Relaxed point defects in BiV15K16O48 (Pm)

Each is one defect in a periodic cell, named by the atoms that it adds and removes. Nearby atoms may have rearranged, and its site needn't be the most stable one. Unless it was free, the lattice is the bulk crystal's, which may come from another functional.

One O vacancy (BiK16O47V15), relaxed in r2SCAN:
79
Lattice="-10.6127 0 -0.0091 0.0267 0 -10.6421 -10.5859 -11.2212 -10.6512" pbc="T T T"
O -13.177 -9.854 -19.107
V -12.167 -8.52 -18.472
O -18.48 -9.827 -18.112
O -16.066 -8.429 -18.045
O -12.114 -8.581 -16.83
K -9.339 -8.296 -16.172
K -14.759 -8.488 -15.685
K -11.649 -5.651 -15.498
O -17.393 -8.352 -15.041
O -8.911 -5.641 -15.037
O -10.893 -8.441 -13.927
O -15.741 -5.637 -13.928
O -13.303 -7.043 -13.753
O -13.295 -4.245 -13.756
O -13.3 -9.864 -13.71
V -17.542 -8.423 -13.401
V -8.834 -5.637 -13.387
V -12.339 -8.442 -13.17
V -14.287 -5.641 -13.19
V -12.339 -2.84 -13.177
O -18.542 -9.841 -12.914
O -7.914 -7.048 -12.761
O -10.348 -5.634 -12.773
O -7.912 -4.225 -12.768
O -16.077 -8.459 -12.682
O -5.462 -2.814 -12.683
O -12.151 -8.435 -11.526
O -14.437 -5.638 -11.547
O -12.15 -2.841 -11.533
K -9.428 -8.569 -10.911
K -9.429 -2.702 -10.922
K -6.491 -5.637 -10.791
K -11.734 -5.637 -10.505
K -14.814 -8.398 -10.251
K -4.201 -2.871 -10.251
O -9.21 -0.029 -9.966
O -17.486 -8.469 -9.741
O -9.14 -5.651 -9.685
O -6.875 -2.817 -9.74
O -15.444 -5.647 -8.601
O -13.027 -4.226 -8.452
O -2.587 -1.422 -8.461
O -5.036 -0.031 -8.533
O -10.673 -8.744 -8.426
O -13.019 -7.051 -8.445
O -10.673 -2.544 -8.436
V -17.592 -8.47 -8.083
V -6.979 -2.82 -8.082
V -8.927 -5.646 -8.044
Bi -9.427 -0.033 -8.009
V -13.991 -5.64 -7.864
V -3.562 -0.03 -7.851
V -12.195 -2.761 -7.837
O -7.935 -7.032 -7.505
O -7.927 -4.264 -7.514
O -7.899 -1.468 -7.466
O -5.478 -2.855 -7.403
O -10.364 -5.638 -7.246
O -14.176 -5.637 -6.226
O -12.139 -2.699 -6.195
O -3.666 -0.032 -6.206
K -6.404 -0.043 -5.755
K -6.315 -5.649 -5.728
K -9.369 -3.004 -5.541
K -4.169 -2.814 -5.042
K -1.124 -0.036 -4.779
O -8.999 -0.021 -4.538
O -6.808 -2.92 -4.399
O -10.921 -2.831 -3.294
O -5.164 -0.022 -3.343
O -2.723 -1.425 -3.068
V -8.883 -0.025 -2.884
V -6.955 -2.849 -2.759
V -3.746 -0.032 -2.54
O -7.952 -1.431 -2.27
O -10.391 -0.029 -2.256
O -3.951 -0.035 -0.905
K -6.633 -0.026 -0.134
K -1.301 -0.027 -0.041
